Relaxed point defects in Al5ScZrNb2Mg (R-3m)

Each is one defect in a periodic cell, named by the atoms that it adds and removes. Nearby atoms may have rearranged, and its site needn't be the most stable one. Unless it was free, the lattice is the bulk crystal's, which may come from another functional.

One Sc vacancy (Al40Mg8Nb16Sc7Zr8), relaxed in r2SCAN:
79
Lattice="10.5338 0 0 -5.2669 9.1225 0 21.0676 -12.1634 14.8349" pbc="T T T"
Al 10.534 0 0.005
Al -2.61 4.575 0.01
Al 2.61 4.575 0.01
Al 0 9.095 0.01
Sc 0 3.043 0.604
Sc -2.632 7.601 0.604
Sc 2.632 7.601 0.604
Al 10.534 -1.547 2.245
Al 9.194 0.773 2.245
Al 11.873 0.773 2.245
Al 5.267 -1.547 2.257
Al 3.925 0.752 2.253
Al 6.609 0.752 2.253
Al 2.614 3.023 2.253
Al 7.92 3.023 2.253
Al 1.294 5.335 2.257
Al 3.956 5.347 2.253
Al 6.578 5.347 2.253
Al 9.24 5.335 2.257
Nb 5.267 3.041 3.474
Nb 7.902 -1.519 3.563
Nb 13.165 -1.519 3.563
Nb 10.534 3.039 3.563
Zr 10.534 -3.044 4.835
Zr 15.801 -3.041 4.848
Mg 5.267 -0.001 4.813
Mg 10.534 0 4.826
Zr 7.897 1.522 4.835
Zr 13.17 1.522 4.835
Mg 2.633 4.562 4.813
Mg 7.901 4.562 4.813
Nb 5.267 3.041 5.985
Nb 7.901 -1.52 6.051
Nb 13.166 -1.52 6.051
Nb 10.534 3.04 6.051
Al 9.221 -3.806 7.413
Al 11.847 -3.806 7.413
Al 14.483 -3.802 7.422
Al 17.119 -3.802 7.422
Al 10.534 -1.521 7.418
Al 15.801 -1.519 7.422
Al 6.582 0.766 7.413
Al 9.216 0.761 7.418
Al 11.851 0.761 7.418
Al 14.486 0.766 7.413
Al 7.894 3.04 7.413
Al 13.173 3.04 7.413
Nb 15.801 -6.076 8.788
Nb 21.068 -6.082 8.787
Nb 13.172 -1.523 8.788
Nb 18.429 -1.523 8.788
Mg 18.438 -7.6 10.012
Mg 23.697 -7.6 10.012
Zr 13.169 -4.561 9.995
Zr 18.433 -4.561 9.995
Mg 15.801 -3.041 10.028
Mg 21.068 -3.045 10.012
Zr 10.534 0 9.985
Zr 15.801 -0.001 9.995
Nb 15.801 -6.085 11.297
Nb 21.068 -6.082 11.301
Nb 13.164 -1.519 11.297
Nb 18.437 -1.519 11.297
Al 17.104 -8.37 12.55
Al 19.77 -8.379 12.599
Al 22.365 -8.379 12.599
Al 25.031 -8.37 12.55
Al 18.429 -6.057 12.599
Al 23.706 -6.057 12.599
Al 14.464 -3.812 12.602
Al 17.137 -3.812 12.602
Al 19.727 -3.809 12.599
Al 22.409 -3.809 12.599
Al 15.801 -1.498 12.602
Al 21.068 -1.506 12.55
Sc 21.068 -6.082 14.217
Sc 23.784 -10.595 14.271
Sc 28.885 -10.595 14.271
Sc 26.334 -6.177 14.271

One Mg vacancy (Al40Mg7Nb16Sc8Zr8), relaxed in r2SCAN:
79
Lattice="10.5338 0 0 -5.2669 9.1225 0 21.0676 -12.1634 14.8349" pbc="T T T"
Al 5.267 0.001 0.005
Al 10.534 0 0.024
Al 2.634 4.561 0.005
Al 7.9 4.561 0.005
Sc 0 3.04 0.615
Sc 5.267 3.041 0.613
Sc -2.635 7.603 0.615
Sc 2.635 7.603 0.615
Al 5.267 -1.541 2.253
Al 10.534 -1.522 2.29
Al 3.925 0.772 2.258
Al 6.609 0.772 2.258
Al 9.215 0.761 2.29
Al 11.852 0.761 2.29
Al 2.631 3.013 2.258
Al 7.903 3.013 2.258
Al 1.299 5.332 2.253
Al 3.973 5.337 2.258
Al 6.561 5.337 2.258
Al 9.235 5.332 2.253
Nb 7.861 -1.543 3.562
Nb 13.206 -1.543 3.562
Nb 5.267 3.041 3.554
Nb 10.534 3.086 3.562
Zr 15.801 -3.041 4.837
Zr 10.534 -2.94 4.845
Mg 5.267 0.026 4.815
Zr 7.988 1.47 4.845
Zr 13.08 1.47 4.845
Mg 2.656 4.548 4.815
Mg 7.878 4.548 4.815
Nb 7.872 -1.537 6.036
Nb 13.195 -1.537 6.036
Nb 5.267 3.041 6.041
Nb 10.534 3.073 6.036
Al 9.219 -3.8 7.403
Al 11.849 -3.8 7.403
Al 14.482 -3.802 7.408
Al 17.119 -3.802 7.408
Al 10.534 -1.508 7.401
Al 15.801 -1.518 7.408
Al 6.586 0.761 7.403
Al 9.228 0.754 7.401
Al 11.839 0.754 7.401
Al 14.482 0.761 7.403
Al 7.901 3.039 7.403
Al 13.167 3.039 7.403
Nb 15.801 -6.084 8.779
Nb 21.068 -6.082 8.777
Nb 13.165 -1.519 8.779
Nb 18.436 -1.519 8.779
Mg 18.434 -7.602 10.01
Mg 23.701 -7.602 10.01
Zr 13.169 -4.56 9.983
Zr 18.432 -4.56 9.983
Mg 15.801 -3.041 10.018
Mg 21.068 -3.04 10.01
Zr 10.534 0 9.993
Zr 15.801 -0.003 9.983
Nb 15.801 -6.082 11.282
Nb 21.068 -6.082 11.283
Nb 13.167 -1.52 11.282
Nb 18.435 -1.52 11.282
Al 17.098 -8.373 12.588
Al 19.77 -8.374 12.585
Al 22.365 -8.374 12.585
Al 25.037 -8.373 12.588
Al 18.434 -6.06 12.585
Al 23.701 -6.06 12.585
Al 14.465 -3.812 12.593
Al 17.136 -3.812 12.593
Al 19.732 -3.812 12.585
Al 22.404 -3.812 12.585
Al 15.801 -1.499 12.593
Al 21.068 -1.498 12.588
Sc 23.699 -10.644 14.241
Sc 28.97 -10.644 14.241
Sc 21.068 -6.082 14.233
Sc 26.334 -6.079 14.241

One Zr vacancy (Al40Mg8Nb16Sc8Zr7), relaxed in r2SCAN:
79
Lattice="10.5338 0 0 -5.2669 9.1225 0 21.0676 -12.1634 14.8349" pbc="T T T"
Sc -0.001 3.041 0.585
Sc 5.262 3.043 0.578
Sc -2.639 7.605 0.587
Sc 2.633 7.603 0.585
Al 5.263 -1.54 2.236
Al 10.527 -1.54 2.236
Al 3.926 0.775 2.25
Al 9.193 0.774 2.229
Al 11.864 0.775 2.236
Al 2.63 3.02 2.242
Al 1.295 5.334 2.234
Al 3.966 5.335 2.242
Al 6.559 5.335 2.25
Al 9.233 5.334 2.236
Al 6.6 0.774 2.25
Al 7.897 3.02 2.25
Nb 7.893 -1.522 3.548
Nb 13.154 -1.513 3.535
Nb 10.532 3.049 3.548
Nb 5.281 3.033 3.552
Zr 10.518 -3.03 4.844
Zr 15.798 -3.039 4.834
Mg 5.254 0.004 4.814
Mg 10.522 0.007 4.791
Zr 7.888 1.527 4.841
Zr 13.15 1.529 4.844
Mg 2.625 4.566 4.808
Mg 7.89 4.57 4.814
Nb 13.102 -1.483 6.048
Nb 7.845 -1.57 6.051
Nb 5.271 3.039 6.061
Nb 10.549 3.113 6.051
Al 9.226 -3.806 7.421
Al 11.838 -3.788 7.422
Al 14.463 -3.783 7.416
Al 17.113 -3.799 7.413
Al 10.433 -1.457 7.401
Al 15.774 -1.511 7.416
Al 6.686 0.717 7.407
Al 11.745 0.816 7.401
Al 14.466 0.764 7.422
Al 7.989 2.974 7.407
Al 13.176 3.035 7.421
Nb 21.111 -6.106 8.783
Nb 15.836 -6.026 8.764
Nb 18.403 -1.579 8.764
Nb 13.14 -1.505 8.763
Mg 23.811 -7.665 9.989
Mg 18.387 -7.635 10.001
Zr 13.163 -4.589 9.96
Zr 18.433 -4.561 9.975
Mg 15.797 -3.039 10.009
Mg 21.073 -2.984 10.001
Al 10.569 -0.02 9.999
Zr 15.822 0.017 9.96
Nb 15.809 -6.08 11.265
Nb 21.073 -6.085 11.257
Nb 13.154 -1.513 11.272
Nb 18.437 -1.529 11.265
Al 22.376 -8.375 12.548
Al 23.708 -6.069 12.548
Al 17.1 -8.37 12.594
Al 19.77 -8.372 12.554
Al 25.041 -8.376 12.625
Al 18.436 -6.062 12.562
Al 14.464 -3.814 12.554
Al 17.136 -3.812 12.559
Al 19.735 -3.813 12.562
Al 22.403 -3.813 12.554
Al 15.802 -1.497 12.554
Al 21.065 -1.502 12.594
Sc 23.698 -10.646 14.216
Sc 28.965 -10.641 14.21
Sc 21.067 -6.082 14.2
Sc 26.335 -6.078 14.216
Al 18.437 -7.6 14.828
Al 23.692 -7.597 14.826
Al 15.798 -3.039 14.817
Al 21.067 -3.045 14.828

One Nb vacancy (Al40Mg8Nb15Sc8Zr8), relaxed in r2SCAN:
79
Lattice="10.5338 0 0 -5.2669 9.1225 0 21.0676 -12.1634 14.8349" pbc="T T T"
Al 10.535 -0.009 0.016
Al 2.625 4.553 0.005
Al 7.905 4.555 0.006
Al -0.001 9.109 0.004
Sc -0.002 3.031 0.62
Sc 5.267 3.034 0.566
Sc -2.639 7.591 0.617
Sc 2.635 7.594 0.615
Al 3.938 0.771 2.247
Al 5.265 -1.552 2.254
Al 10.532 -1.557 2.271
Al 6.591 0.772 2.257
Al 9.191 0.764 2.275
Al 11.872 0.763 2.272
Al 2.646 3.013 2.271
Al 7.886 3.014 2.267
Al 1.295 5.324 2.265
Al 3.969 5.31 2.262
Al 6.561 5.309 2.265
Al 9.234 5.324 2.263
Nb 5.262 3.027 3.464
Nb 7.905 -1.524 3.56
Nb 13.16 -1.532 3.577
Nb 10.546 3.019 3.565
Mg 5.267 -0.019 4.779
Mg 10.521 -0.01 4.839
Zr 13.155 1.517 4.844
Mg 7.903 4.548 4.819
Mg 2.62 4.556 4.824
Zr 10.522 -3.059 4.863
Zr 15.79 -3.031 4.865
Zr 7.869 1.512 4.877
Al 5.211 3.05 6.039
Nb 13.092 -1.632 6.08
Nb 7.855 -1.505 6.084
Nb 10.552 3.017 6.08
Al 14.499 -3.827 7.42
Al 17.125 -3.813 7.424
Al 10.517 -1.528 7.435
Al 15.706 -1.447 7.425
Al 11.971 0.706 7.433
Al 9.223 0.752 7.438
Al 13.208 -6.098 7.483
Al 11.855 -3.811 7.479
Al 19.732 -3.79 7.475
Al 17.027 0.794 7.485
Al 13.257 2.973 7.47
Nb 15.845 -6.103 8.814
Nb 21.131 -6.038 8.776
Nb 13.163 -1.578 8.798
Nb 18.428 -1.518 8.813
Mg 18.454 -7.616 10.043
Mg 23.71 -7.607 10.037
Zr 13.167 -4.568 9.992
Zr 18.45 -4.593 9.987
Mg 15.811 -3.052 10.028
Mg 21.072 -3.055 10.039
Zr 10.554 -0.009 9.99
Zr 15.818 -0.01 10.01
Nb 15.807 -6.088 11.304
Nb 21.067 -6.084 11.289
Nb 13.17 -1.53 11.287
Nb 18.421 -1.517 11.3
Al 17.103 -8.383 12.589
Al 19.776 -8.378 12.602
Al 22.366 -8.378 12.591
Al 25.042 -8.383 12.586
Al 18.443 -6.069 12.594
Al 23.7 -6.066 12.595
Al 14.467 -3.819 12.598
Al 17.14 -3.821 12.593
Al 19.735 -3.823 12.592
Al 22.405 -3.821 12.596
Al 15.803 -1.505 12.598
Al 21.072 -1.505 12.588
Sc 23.695 -10.661 14.235
Sc 28.977 -10.658 14.235
Sc 21.069 -6.087 14.245
Sc 26.335 -6.083 14.235

One Al vacancy (Al39Mg8Nb16Sc8Zr8), relaxed in r2SCAN:
79
Lattice="10.5338 0 0 -5.2669 9.1225 0 21.0676 -12.1634 14.8349" pbc="T T T"
Al 5.267 0 0
Al -2.633 4.561 0
Al 2.633 4.561 0
Sc 5.267 3.041 0.606
Sc 0 3.091 0.615
Sc -2.59 7.577 0.615
Sc 2.59 7.577 0.615
Al 5.267 -1.543 2.25
Al 10.534 -1.528 2.179
Al 3.922 0.77 2.241
Al 6.611 0.77 2.241
Al 9.21 0.764 2.179
Al 11.857 0.764 2.179
Al 2.628 3.012 2.241
Al 7.906 3.012 2.241
Al 1.297 5.333 2.25
Al 3.972 5.341 2.241
Al 6.562 5.341 2.241
Al 9.237 5.333 2.25
Nb 7.905 -1.517 3.534
Nb 13.162 -1.517 3.534
Nb 5.267 3.041 3.541
Nb 10.534 3.035 3.534
Zr 10.534 -3.037 4.835
Zr 15.801 -3.041 4.847
Mg 5.267 0 4.819
Mg 10.534 0 4.785
Zr 7.904 1.518 4.835
Zr 13.164 1.518 4.835
Mg 2.634 4.561 4.819
Mg 7.9 4.561 4.819
Nb 7.898 -1.522 6.032
Nb 13.169 -1.522 6.032
Nb 5.267 3.041 6.039
Nb 10.534 3.043 6.032
Al 13.166 -6.082 7.417
Al 18.436 -6.082 7.417
Al 9.218 -3.802 7.417
Al 11.85 -3.802 7.417
Al 14.482 -3.802 7.418
Al 17.119 -3.802 7.418
Al 10.534 -1.523 7.417
Al 15.801 -1.518 7.418
Al 6.583 0.761 7.417
Al 9.215 0.761 7.417
Al 11.852 0.761 7.417
Al 14.485 0.761 7.417
Nb 15.801 -6.084 8.803
Nb 21.068 -6.082 8.796
Nb 13.165 -1.519 8.803
Nb 18.436 -1.519 8.803
Mg 18.435 -7.602 10.016
Mg 23.701 -7.602 10.016
Zr 13.171 -4.559 9.999
Zr 18.431 -4.559 9.999
Mg 15.801 -3.041 10.05
Mg 21.068 -3.041 10.016
Zr 10.534 0 9.988
Zr 15.801 -0.004 9.999
Nb 15.801 -6.076 11.3
Nb 21.068 -6.082 11.294
Nb 13.172 -1.523 11.3
Nb 18.429 -1.523 11.3
Al 17.098 -8.374 12.585
Al 19.773 -8.382 12.594
Al 22.362 -8.382 12.594
Al 25.038 -8.374 12.585
Al 18.428 -6.053 12.594
Al 23.707 -6.053 12.594
Al 19.723 -3.81 12.594
Al 22.412 -3.81 12.594
Al 21.068 -1.498 12.585
Al 14.477 -3.805 12.656
Al 17.124 -3.805 12.656
Al 15.801 -1.512 12.656
Sc 23.745 -10.618 14.22
Sc 28.924 -10.618 14.22
Sc 21.068 -6.082 14.229
Sc 26.334 -6.132 14.22
